Relaxed structures from a DFT study of a Ga dangling bond (backed by two As and one O) near the interface of Al2O3 on Ga-terminated GaAs(001)

They can include metastable forms and reference structures, such as a clean host or a free molecule. Learned potentials proposed many of the starting structures, and made any amorphous part.

A reaction's end (Al56As48Ga56H4NO95, net moment 1 μB), relaxed in r2SCAN:
260
Lattice="11.3358 0 0 0 11.3358 0 -0.0466 0.1965 31.2178" pbc="T T T"
Ga 8.072 2.556 0.106
O 1.694 4.005 0.222
Ga 8.671 8.701 0.16
Ga 2.617 8.809 0.239
H 9.559 3.026 0.302
Ga 5.844 5.49 0.332
Ga 5.235 0.444 0.488
Ga 0.252 11.186 0.453
Ga 2.882 2.904 0.987
As 1.316 7.165 1.496
As 7.072 7.287 1.504
As 10.04 4.635 1.685
As 4.094 10.064 1.743
As 9.903 10.037 1.765
As 6.944 1.442 1.863
As 4.382 4.454 1.946
As 1.396 1.354 2.01
Ga 8.464 5.888 3.046
Ga 5.627 8.632 3.023
Ga 11.295 3.002 3.098
Ga 2.735 5.857 3.07
Ga 11.329 8.536 3.08
Ga 8.464 0.061 3.196
Ga 5.722 2.988 3.319
Ga 2.839 0.031 3.377
As 9.856 1.581 4.523
As 1.398 4.383 4.528
As 4.194 7.247 4.49
As 7.148 4.452 4.584
As 9.89 7.205 4.551
As 1.345 9.938 4.616
As 7.027 9.982 4.555
As 4.26 1.54 4.659
Ga 11.278 0.121 5.934
Ga 5.617 5.818 5.923
Ga 5.665 0.096 6.019
Ga 2.794 2.967 5.996
Ga 8.492 2.976 5.995
Ga 11.301 5.773 5.958
Ga 2.806 8.589 6.006
Ga 8.47 8.602 5.98
As 1.365 1.518 7.373
As 7.072 1.547 7.396
As 4.23 4.394 7.369
As 9.902 4.365 7.402
As 1.379 7.18 7.396
As 7.031 7.193 7.384
As 4.215 10.022 7.401
As 9.88 10.046 7.37
Ga 2.785 0.099 8.802
Ga 8.484 0.118 8.793
Ga 11.289 2.925 8.803
Ga 5.625 2.956 8.794
Ga 2.81 5.784 8.799
Ga 8.449 5.764 8.797
Ga 5.628 8.611 8.813
Ga 11.299 8.626 8.796
As 4.213 1.518 10.192
As 9.881 1.506 10.234
As 1.387 4.35 10.165
As 7.039 4.352 10.233
As 4.199 7.212 10.228
As 9.858 7.204 10.186
As 1.38 10.022 10.244
As 7.066 10.04 10.185
Ga 5.65 0.099 11.599
Ga 2.766 2.925 11.577
Ga 8.423 2.882 11.645
Ga 5.624 5.803 11.63
Ga 11.31 5.781 11.55
Ga 8.45 8.62 11.617
Ga 11.304 0.108 11.668
Ga 2.791 8.606 11.695
As 9.913 4.331 12.925
As 4.16 4.355 12.951
As 7 7.269 13.047
As 4.272 10.05 13.048
As 1.393 1.548 13.057
As 7.005 1.468 13.103
As 1.338 7.137 13.05
As 9.888 9.988 13.055
Ga 8.498 5.772 14.236
Ga 2.896 0.173 14.435
Ga 5.496 2.953 14.398
Ga 11.287 2.994 14.439
Ga 2.783 5.705 14.44
Ga -0.021 8.595 14.497
Ga 8.44 11.321 14.498
Ga 5.555 8.616 14.599
As 7.001 4.449 15.559
As 9.878 1.499 15.793
As 9.84 7.05 15.813
As 1.59 9.975 15.767
As 4.007 7.192 15.884
As 4.127 1.653 15.983
As 1.367 4.319 15.95
As 7.094 9.957 16.085
Ga 8.224 2.9 16.872
Ga 0.224 0.191 16.959
Ga 5.621 5.813 17.025
Ga 5.814 0.398 17.212
Ga 0.163 5.978 17.308
Ga 8.209 8.015 17.334
Ga 2.38 2.717 17.593
Ga 2.644 8.581 17.668
O 6.994 1.783 17.862
O 6.665 7.152 17.933
O 0.905 7.679 17.884
H 5.033 4.741 18.011
O 1.289 1.233 18.174
O 8.697 3.706 18.436
O 11.162 10.402 18.407
O 4.311 8.391 18.621
O 4.779 11.231 18.671
O 9.43 7.989 18.845
Al 11.104 8.695 18.796
O 11.247 5.088 18.909
O 2.824 3.885 18.983
O 2.315 9.976 19.201
Al 7.536 2.43 19.48
Al 5.812 7.612 19.519
Al 1.113 11.284 19.541
Al 10.022 3.874 19.657
Al 4.02 9.746 19.769
Al 5.2 0.787 20.093
O 6.379 3.772 20.061
Al 4.379 4.045 20.067
Al 1.378 4.749 20.106
O 4.908 6.051 20.194
O 6.913 0.751 20.29
O 9.129 2.299 20.28
O 0.336 3.164 20.318
O 1.874 6.596 20.264
O 7.332 6.901 20.383
O 6.066 9.301 20.401
Al 8.877 7.669 20.563
O -0.02 8.59 20.572
O 4.342 2.229 20.677
O 9.039 4.907 20.842
Al 7.225 5.191 20.79
O 10.893 11.27 20.752
O 1.85 0.88 20.983
Al 3.458 6.692 21.021
O 3.83 8.44 21.14
O 8.729 9.351 21.084
Al 7.324 10.487 21.169
O 4.274 11.011 21.167
Al 9.731 1.116 21.326
O 3.072 4.65 21.255
Al 0.569 7.065 21.396
Al 0.89 2.208 21.643
O 0.307 5.28 21.638
Al 10.393 9.79 21.569
Al 3.379 1.181 21.808
O 9.885 7.123 22.032
O 8.559 0.224 22.19
Al 5.008 9.271 22.233
Al 9.987 5.249 22.378
O 6.739 5.2 22.504
O 10.759 1.844 22.588
O 2.151 2.738 22.799
O 6.461 10.318 22.809
O 3.533 6.548 22.895
Al 2.959 4.483 23.013
O 1.046 7.666 23.008
O 6.021 7.862 23.015
O 6.657 2.111 23.228
O 9.008 3.848 23.29
Al 5.372 6.175 23.31
O 10.742 9.662 23.299
O 3.972 0.849 23.445
Al 7.217 3.79 23.487
O 4.606 4.36 23.603
O 3.712 9.399 23.585
Al 7.641 0.321 23.715
Al 10.642 7.604 23.813
Al 2.637 7.911 23.79
Al 9.832 2.448 23.971
O 10.627 5.809 24.011
Al 7.122 8.836 24.076
O 1.474 0.67 24.253
Al 5.328 1.618 24.253
Al 0.368 10.644 24.446
Al 3.062 10.886 24.44
O 2.01 4.443 24.54
O 8.226 10.168 24.547
Al 1.526 2.563 24.59
O 8.751 7.785 24.667
O 8.756 1.364 24.777
O 11.145 3.074 24.935
O 1.749 9.666 25.005
O 6.793 4.223 25.129
O 5.264 6.278 25.065
O 6.402 0.48 25.166
Al 4.983 4.442 25.391
Al 10.862 4.793 25.389
O 4.681 2.634 25.516
O 2.322 7.172 25.468
Al 9.454 9.355 25.491
O 11.001 8.136 25.565
O 6.089 8.938 25.609
O 10.589 10.733 25.783
O 3.966 11.379 25.916
Al 2.232 5.447 26.007
Al 1.314 8.443 26.227
O 2.029 2.32 26.338
O 9.376 5.121 26.311
Al 5.835 7.316 26.329
Al 7.804 1.107 26.357
Al 5.623 10.514 26.352
Al 8.944 7.064 26.493
Al 3.687 1.71 26.583
O 3.74 4.848 26.649
Al 7.586 4.541 26.692
O 0.614 5.23 26.731
O 7.315 6.477 26.807
O 7.896 2.754 26.956
O 8.851 8.875 27.082
Al 10.567 11.099 27.499
O 6.723 11.409 27.537
O 4.607 7.204 27.588
O 9.124 0.711 27.681
Al 0.847 2.257 27.738
O 0.793 0.488 27.842
O 6.036 4.492 27.803
O 2.043 8.967 27.781
O 4.762 9.819 27.816
O 10.662 3.146 27.937
O 9.913 6.887 28.006
Al 10.377 5.136 28.093
O 4.304 1.595 28.211
Al 8.996 2.566 28.331
Al 4.51 5.51 28.263
Al 3.712 8.491 28.381
O 10.963 9.723 28.512
O 8.615 4.447 28.706
Al 9.633 8.539 28.742
Al 4.67 11.225 28.815
Al 1.361 10.343 28.927
O 1.853 2.843 29.066
O 3.046 5.38 29.151
Al 7.556 11.358 29.161
Al 6.962 4.825 29.281
O 2.933 11.284 29.363
Al 3.1 1.722 29.53
O 0.084 5.332 29.588
O 8.085 1.725 29.7
O 5.712 6.013 29.738
O 8.379 9.812 29.699
Al 1.704 4.559 29.774
O 3.581 8.508 30.074
O 5.909 11.351 30.063
H 9.896 1.089 30.298
N 10.906 1.165 30.308
O 9.804 7.748 30.465
H 11.097 2.126 30.58
O 1.156 10.051 30.727
O 6.957 4.214 30.933
O 3.933 1.97 31.043
Ga 10.915 6.328 31.12

A reaction's end (Al56As48Ga56H4NO95, net moment 1 μB), relaxed in HSE06:
260
Lattice="11.3358 0 0 0 11.3358 0 -0.0466 0.1965 31.2178" pbc="T T T"
O 1.556 3.747 0.137
Ga 8.644 8.727 0.108
Ga 8.111 2.809 0.31
Ga 5.797 5.539 0.313
Ga 2.555 8.79 0.26
Ga 5.231 0.458 0.48
Ga 0.336 11.169 0.664
Ga 2.853 2.847 0.992
As 9.85 4.276 1.388
As 1.242 7.103 1.474
As 7.097 7.269 1.491
As 4.111 10.025 1.718
As 9.868 10.019 1.773
As 6.934 1.44 1.872
As 4.337 4.446 1.916
As 1.473 1.309 2.179
Ga 8.483 5.717 2.911
Ga 5.618 8.567 3.014
Ga 11.181 2.911 3.066
Ga 2.707 5.852 3.075
Ga 11.306 8.481 3.079
Ga 8.441 0.048 3.232
Ga 5.674 2.964 3.319
Ga 2.912 11.253 3.447
As 1.339 4.327 4.47
As 9.854 7.088 4.473
As 4.189 7.2 4.508
As 7.002 9.933 4.547
As 9.845 1.504 4.591
As 7.137 4.41 4.563
As 1.335 9.861 4.631
As 4.264 1.499 4.692
Ga 11.285 5.718 5.933
Ga 5.613 5.768 5.925
Ga 8.45 8.51 5.932
Ga 5.673 0.05 6.044
Ga 11.269 0.038 5.966
Ga 2.738 2.93 5.971
Ga 8.46 2.927 6.002
Ga 2.793 8.52 6.029
As 1.346 1.468 7.379
As 7.065 1.501 7.425
As 4.206 4.337 7.354
As 9.882 4.326 7.398
As 1.353 7.114 7.404
As 7.021 7.141 7.389
As 9.862 9.946 7.363
As 4.199 9.978 7.409
Ga 2.775 0.061 8.81
Ga 5.594 2.908 8.798
Ga 11.27 2.885 8.8
Ga 2.799 5.728 8.796
Ga 8.442 5.722 8.806
Ga 5.619 8.569 8.814
Ga 11.278 8.557 8.809
Ga 8.484 11.386 8.788
As 4.196 1.477 10.216
As 9.869 1.457 10.234
As 1.371 4.305 10.174
As 7.018 4.31 10.234
As 4.184 7.169 10.229
As 9.842 7.153 10.219
As 1.363 9.977 10.244
As 7.054 9.996 10.197
Ga 8.407 2.841 11.641
Ga 2.75 2.889 11.592
Ga 11.302 5.737 11.566
Ga 5.615 5.769 11.634
Ga 8.435 8.58 11.633
Ga 5.642 11.397 11.609
Ga 2.779 8.57 11.694
Ga 11.298 11.408 11.669
As 9.895 4.291 12.936
As 4.147 4.329 12.964
As 6.993 1.439 13.115
As 1.379 1.513 13.075
As 1.329 7.106 13.063
As 6.982 7.236 13.067
As 4.258 10.014 13.058
As 9.879 9.957 13.063
Ga 8.488 5.741 14.249
Ga 2.892 0.146 14.446
Ga 5.486 2.93 14.408
Ga 11.273 2.966 14.447
Ga 2.777 5.683 14.454
Ga 11.309 8.572 14.502
Ga 8.434 11.296 14.498
Ga 5.542 8.591 14.611
As 6.987 4.428 15.584
As 9.866 1.476 15.803
As 9.829 7.036 15.824
As 1.581 9.953 15.783
As 3.996 7.172 15.912
As 4.117 1.637 15.999
As 1.351 4.304 15.959
As 7.084 9.944 16.089
Ga 8.219 2.878 16.893
Ga 0.223 0.187 16.968
Ga 5.62 5.804 17.056
Ga 5.817 0.391 17.225
Ga 0.156 5.977 17.315
Ga 8.2 8.019 17.338
Ga 2.375 2.718 17.598
Ga 2.646 8.572 17.675
O 6.99 1.775 17.896
O 0.9 7.677 17.9
O 6.662 7.153 17.953
H 5.032 4.726 18.057
O 1.289 1.232 18.179
O 11.165 10.411 18.428
O 8.7 3.687 18.455
O 4.314 8.398 18.643
O 4.797 11.217 18.691
Al 11.102 8.704 18.795
O 11.244 5.088 18.917
O 9.425 8.015 18.85
O 2.813 3.886 18.997
O 2.317 9.98 19.211
Al 7.542 2.446 19.498
Al 5.815 7.626 19.533
Al 1.122 11.289 19.539
Al 10.019 3.885 19.675
Al 4.014 9.753 19.781
Al 5.215 0.783 20.1
O 6.385 3.787 20.081
Al 4.387 4.049 20.054
Al 1.375 4.756 20.102
O 4.934 6.068 20.208
O 6.922 0.756 20.321
O 9.124 2.319 20.318
O 0.331 3.177 20.335
O 1.891 6.595 20.268
O 7.342 6.925 20.398
O 6.069 9.309 20.45
Al 8.88 7.701 20.565
O -0.02 8.6 20.572
O 4.354 2.23 20.666
Al 7.217 5.215 20.801
O 10.9 11.291 20.773
O 9.034 4.926 20.853
O 1.857 0.888 20.981
Al 3.476 6.69 21.024
O 8.738 9.382 21.092
O 3.83 8.444 21.157
Al 7.331 10.508 21.2
O 4.278 11.02 21.177
Al 9.734 1.13 21.346
O 3.106 4.666 21.259
Al 0.584 7.08 21.384
Al 0.893 2.206 21.64
O 0.303 5.307 21.63
Al 10.404 9.803 21.567
Al 3.388 1.194 21.797
O 9.886 7.154 22.034
O 8.567 0.25 22.224
Al 5.029 9.276 22.225
Al 9.989 5.283 22.37
O 6.749 5.224 22.521
O 10.766 1.859 22.607
O 2.165 2.752 22.778
O 6.472 10.334 22.837
O 3.549 6.556 22.901
Al 2.995 4.494 23.009
O 1.059 7.7 22.988
O 6.034 7.882 23.041
O 6.68 2.139 23.257
O 9.023 3.879 23.314
Al 5.387 6.196 23.332
O 10.739 9.687 23.306
O 3.988 0.881 23.441
Al 7.23 3.823 23.508
O 4.63 4.388 23.63
O 3.729 9.419 23.58
Al 7.653 0.362 23.744
Al 10.659 7.639 23.792
Al 2.655 7.934 23.758
Al 9.833 2.469 23.981
O 10.639 5.846 24
Al 7.125 8.881 24.084
O 1.489 0.687 24.212
Al 5.336 1.652 24.257
Al 0.385 10.672 24.432
Al 3.084 10.909 24.419
Al 1.534 2.573 24.546
O 2.025 4.445 24.519
O 8.235 10.209 24.564
O 8.768 7.83 24.668
O 8.754 1.412 24.826
O 11.158 3.089 24.938
O 1.767 9.707 24.983
O 5.276 6.303 25.088
O 6.412 0.517 25.189
O 6.81 4.252 25.15
Al 4.998 4.477 25.425
Al 10.856 4.812 25.358
O 2.316 7.198 25.436
O 4.687 2.668 25.514
O 11.023 8.197 25.532
Al 9.491 9.4 25.46
O 6.104 8.97 25.621
O 10.62 10.798 25.789
O 3.982 11.403 25.907
Al 2.234 5.475 25.962
Al 1.333 8.483 26.19
O 2.025 2.277 26.292
O 9.385 5.15 26.295
Al 5.837 7.352 26.346
Al 7.773 1.17 26.393
Al 5.638 10.543 26.351
Al 8.959 7.123 26.463
Al 3.701 1.732 26.567
Al 7.596 4.606 26.706
O 3.716 4.886 26.657
O 0.623 5.227 26.691
O 7.338 6.541 26.809
O 7.876 2.802 27.015
O 8.895 8.952 27.067
Al 10.505 11.096 27.51
O 6.665 0.177 27.584
Al 0.842 2.346 27.645
O 4.58 7.25 27.582
O 2.062 9.039 27.72
O 9.058 0.717 27.765
O 6.025 4.572 27.777
O 4.813 9.858 27.827
O 10.646 3.182 27.939
O 9.969 6.944 27.934
O 0.62 0.621 28.041
Al 10.415 5.202 28.039
O 4.353 1.692 28.18
Al 4.49 5.56 28.278
Al 8.976 2.699 28.382
Al 3.719 8.57 28.364
O 11.006 9.743 28.503
O 8.598 4.547 28.685
Al 9.659 8.575 28.715
Al 4.801 11.334 28.746
Al 1.413 10.354 28.92
O 1.867 2.857 28.972
O 3.093 5.325 29.241
O 2.979 11.33 29.22
Al 7.651 11.486 29.186
Al 6.938 4.91 29.263
Al 3.126 1.757 29.472
O 0.114 5.353 29.516
H 0.031 1.279 29.711
O 5.7 6.094 29.717
O 8.412 9.92 29.688
Al 1.693 4.54 29.763
O 8.317 1.87 29.869
O 3.441 8.534 30.029
O 5.978 11.481 30.054
O 9.74 7.787 30.376
H 10 1.546 30.558
N 11.016 1.477 30.646
O 1.18 10.196 30.726
H 0.076 2.377 30.946
O 6.872 4.243 30.88
O 3.889 1.94 31.024
Ga 10.774 6.288 31.065

A reaction's end (Al56As48Ga56H4NO95, net moment 1 μB), relaxed in HSE06:
260
Lattice="11.3358 0 0 0 11.3358 0 -0.0466 0.1965 31.2178" pbc="T T T"
Ga 8.072 2.563 0.095
Ga 8.674 8.701 0.146
O 1.699 4.003 0.2
Ga 2.613 8.816 0.225
H 9.561 3.036 0.312
Ga 5.85 5.487 0.32
Ga 0.251 11.196 0.441
Ga 5.229 0.445 0.472
Ga 2.881 2.904 0.97
As 1.312 7.17 1.486
As 7.076 7.288 1.496
As 10.051 4.646 1.688
As 4.093 10.063 1.736
As 9.903 10.04 1.755
As 6.937 1.447 1.853
As 4.383 4.456 1.938
As 1.399 1.355 2.01
Ga 8.461 5.894 3.045
Ga 5.628 8.632 3.015
Ga 11.298 3.002 3.097
Ga 2.733 5.86 3.058
Ga 11.327 8.538 3.074
Ga 8.461 0.065 3.184
Ga 5.719 2.989 3.315
Ga 2.843 0.031 3.375
As 9.854 1.582 4.517
As 1.4 4.387 4.524
As 4.193 7.247 4.482
As 9.889 7.209 4.548
As 7.026 9.984 4.548
As 7.148 4.454 4.58
As 1.344 9.938 4.611
As 4.261 1.542 4.658
Ga 11.277 0.124 5.929
Ga 5.616 5.82 5.919
Ga 5.667 0.096 6.017
Ga 2.793 2.97 5.994
Ga 8.491 2.977 5.992
Ga 11.302 5.776 5.955
Ga 2.808 8.59 6.002
Ga 8.469 8.605 5.978
As 1.364 1.519 7.371
As 7.073 1.548 7.396
As 4.231 4.396 7.368
As 9.903 4.367 7.4
As 1.38 7.181 7.396
As 7.03 7.195 7.381
As 4.216 10.023 7.399
As 9.881 10.048 7.368
Ga 2.786 0.101 8.801
Ga 8.486 0.12 8.795
Ga 11.289 2.927 8.804
Ga 5.625 2.959 8.794
Ga 2.812 5.785 8.8
Ga 8.448 5.765 8.796
Ga 5.628 8.612 8.814
Ga 11.3 8.629 8.795
As 4.213 1.521 10.194
As 9.882 1.508 10.238
As 1.387 4.351 10.167
As 7.04 4.354 10.235
As 4.2 7.213 10.232
As 9.859 7.206 10.187
As 1.382 10.024 10.245
As 7.066 10.041 10.188
Ga 5.651 0.102 11.602
Ga 2.767 2.926 11.583
Ga 8.423 2.884 11.65
Ga 5.627 5.805 11.634
Ga 11.311 5.784 11.552
Ga 8.45 8.62 11.62
Ga 11.307 0.11 11.671
Ga 2.79 8.607 11.698
As 9.915 4.332 12.93
As 4.162 4.357 12.958
As 4.271 10.052 13.05
As 1.395 1.547 13.065
As 7.005 1.471 13.11
As 1.338 7.138 13.056
As 7.001 7.269 13.054
As 9.891 9.987 13.058
Ga 8.501 5.771 14.245
Ga 2.898 0.171 14.444
Ga 5.495 2.955 14.409
Ga 11.29 2.997 14.445
Ga 2.786 5.709 14.449
Ga -0.021 8.594 14.504
Ga 8.443 11.322 14.498
Ga 5.555 8.62 14.6
As 7.002 4.452 15.574
As 9.88 1.499 15.795
As 9.842 7.053 15.824
As 1.59 9.971 15.777
As 4.005 7.205 15.892
As 4.127 1.653 15.994
As 1.371 4.321 15.959
As 7.096 9.96 16.083
Ga 8.225 2.894 16.887
Ga 0.226 0.193 16.969
Ga 5.62 5.826 17.035
Ga 5.821 0.398 17.224
Ga 0.165 5.979 17.322
Ga 8.203 8.024 17.341
Ga 2.382 2.717 17.604
Ga 2.64 8.588 17.685
O 7.001 1.777 17.875
O 6.66 7.167 17.943
O 0.903 7.682 17.896
H 5.025 4.751 18.021
O 1.294 1.23 18.178
O 11.169 10.404 18.418
O 8.701 3.692 18.452
O 4.307 8.388 18.632
O 4.793 11.225 18.681
O 9.425 8.001 18.847
Al 11.1 8.698 18.802
O 11.248 5.078 18.913
O 2.825 3.881 18.994
O 2.322 9.977 19.206
Al 7.541 2.432 19.49
Al 5.805 7.611 19.532
Al 1.119 11.281 19.545
Al 10.022 3.872 19.673
Al 4.027 9.743 19.78
Al 5.206 0.781 20.101
O 6.377 3.771 20.065
Al 4.376 4.039 20.075
Al 1.373 4.746 20.116
O 4.911 6.046 20.206
O 6.916 0.746 20.3
O 9.129 2.297 20.296
O 0.335 3.164 20.33
O 1.876 6.587 20.277
O 7.333 6.9 20.386
O 6.062 9.298 20.42
Al 8.874 7.673 20.564
O -0.025 8.583 20.574
O 4.345 2.222 20.677
O 9.031 4.908 20.848
Al 7.216 5.191 20.796
O 10.895 11.264 20.764
O 1.849 0.879 20.985
Al 3.46 6.683 21.031
O 3.836 8.432 21.146
O 8.728 9.353 21.083
Al 7.323 10.485 21.181
O 4.274 11.01 21.169
Al 9.731 1.108 21.333
O 3.075 4.646 21.265
Al 0.565 7.061 21.399
Al 0.888 2.2 21.649
O 0.293 5.283 21.634
Al 10.391 9.783 21.572
Al 3.38 1.177 21.805
O 9.881 7.127 22.032
O 8.559 0.218 22.198
Al 5.016 9.257 22.236
Al 9.979 5.255 22.378
O 6.734 5.196 22.508
O 10.756 1.84 22.591
O 2.148 2.732 22.801
O 6.465 10.311 22.818
O 3.536 6.547 22.9
Al 2.965 4.473 23.02
O 1.047 7.665 23.005
O 6.026 7.858 23.028
O 6.656 2.11 23.239
O 9.004 3.85 23.294
Al 5.373 6.172 23.32
O 10.74 9.653 23.301
O 3.973 0.85 23.441
Al 7.213 3.789 23.493
O 4.609 4.364 23.612
O 3.713 9.396 23.581
Al 7.644 0.319 23.722
Al 10.646 7.606 23.809
Al 2.638 7.912 23.785
Al 9.826 2.45 23.968
O 10.623 5.812 24.006
Al 7.123 8.838 24.085
O 1.475 0.659 24.245
Al 5.326 1.613 24.258
Al 0.372 10.633 24.444
Al 3.065 10.884 24.429
O 2.008 4.435 24.536
Al 1.52 2.556 24.585
O 8.227 10.167 24.555
O 8.755 7.788 24.67
O 8.755 1.364 24.778
O 11.143 3.074 24.927
O 1.757 9.66 24.994
O 6.795 4.221 25.134
O 5.273 6.275 25.071
O 6.405 0.478 25.168
Al 4.989 4.443 25.398
Al 10.864 4.792 25.379
O 4.676 2.633 25.512
O 2.319 7.169 25.46
Al 9.462 9.351 25.485
O 11.007 8.139 25.557
O 6.094 8.935 25.615
O 10.595 10.728 25.781
O 3.973 11.38 25.903
Al 2.231 5.444 25.995
Al 1.318 8.442 26.216
O 2.02 2.306 26.332
O 9.381 5.123 26.305
Al 5.843 7.313 26.332
Al 5.626 10.513 26.347
Al 7.803 1.106 26.355
Al 8.949 7.065 26.489
Al 3.681 1.706 26.572
O 3.737 4.853 26.64
Al 7.592 4.541 26.693
O 0.614 5.227 26.717
O 7.323 6.477 26.809
O 7.894 2.75 26.953
O 8.864 8.873 27.079
Al 10.561 11.089 27.496
O 6.718 11.412 27.535
O 4.609 7.211 27.586
O 9.119 0.704 27.675
Al 0.84 2.251 27.735
O 0.781 0.486 27.844
O 6.03 4.497 27.789
O 2.043 8.97 27.766
O 4.763 9.823 27.807
O 10.659 3.145 27.929
O 9.917 6.884 27.998
Al 10.377 5.134 28.076
O 4.302 1.598 28.197
Al 8.995 2.564 28.322
Al 4.504 5.516 28.254
Al 3.711 8.499 28.37
O 10.967 9.719 28.51
O 8.605 4.447 28.684
Al 9.639 8.535 28.734
Al 4.679 11.233 28.797
Al 1.365 10.344 28.915
O 1.855 2.84 29.05
O 3.041 5.378 29.134
Al 7.561 11.361 29.152
Al 6.954 4.826 29.264
O 2.94 11.283 29.339
Al 3.098 1.717 29.513
O 0.082 5.329 29.575
O 8.096 1.723 29.695
O 5.705 6.005 29.729
O 8.377 9.813 29.692
Al 1.704 4.556 29.755
O 3.567 8.51 30.059
O 5.91 11.358 30.051
H 9.899 1.123 30.295
N 10.908 1.191 30.314
O 9.805 7.746 30.454
H 11.109 2.147 30.587
O 1.164 10.071 30.716
O 6.962 4.22 30.915
O 3.921 1.962 31.029
Ga 10.918 6.327 31.103
